Relaxed structures: Pm-3m SrMg(110) on Pm-3m FeCo(110)

1 cell of SrMg(110) on 2 of FeCo(110), with [001] along [1-10]; the film is strained by −4.3% and −4.3% in the plane and +1.4% along its normal. The learned potential PET-MAD placed the film on the substrate, for up to three pairs of terminations. DFT then relaxed up to 6 Å on each side of the interface, with the rest of the substrate held and the rest of the film rigid, and the same atoms of each slab alone.

The interface (12 Co, 12 Fe, 4 Mg and 4 Sr atoms), relaxed in r2SCAN+rVV10:
32
Lattice="0 3.9993 0 -5.6559 0 0 0 0 35.84" pbc="T T F"
Co -4.242 0 7.06
Co -1.414 0 7.06
Fe -2.828 2 7.06
Fe 0 2 7.06
Fe -2.828 0 9.06
Fe 0 0 9.06
Co -4.242 2 9.06
Co -1.414 2 9.06
Co -4.242 0 11.059
Co -1.414 0 11.059
Fe -2.828 2 11.059
Fe 0 2 11.059
Fe -2.828 0 13.046
Fe 0 0.001 13.051
Co -4.239 1.999 13.051
Co -1.417 1.999 13.051
Fe 0 1.999 15.043
Co -4.221 3.998 15.036
Co -1.435 3.998 15.036
Fe -2.828 1.998 15.087
Fe 0 0.002 16.913
Co -4.271 1.996 16.998
Co -1.386 1.996 16.999
Fe -2.828 3.986 17.164
Mg -2.83 1.938 19.268
Sr -0.003 3.903 19.715
Mg -0.007 1.91 22.609
Sr -2.834 3.915 22.568
Sr -0.007 3.907 25.508
Mg -2.829 1.908 25.773
Mg -0.016 1.91 28.305
Sr -2.842 3.912 28.74

The strained slab of Pm-3m SrMg(110) alone (4 Mg and 4 Sr atoms), relaxed in r2SCAN+rVV10:
8
Lattice="0 3.9993 0 -5.6559 0 0 0 0 23.04" pbc="T T F"
Sr -0.018 3.876 6.803
Mg -2.847 1.876 7.489
Mg -0.009 1.875 9.686
Sr -2.837 3.874 10.278
Sr -0.011 3.871 13.05
Mg -2.834 1.873 13.315
Mg -0.021 1.875 15.847
Sr -2.847 3.877 16.282
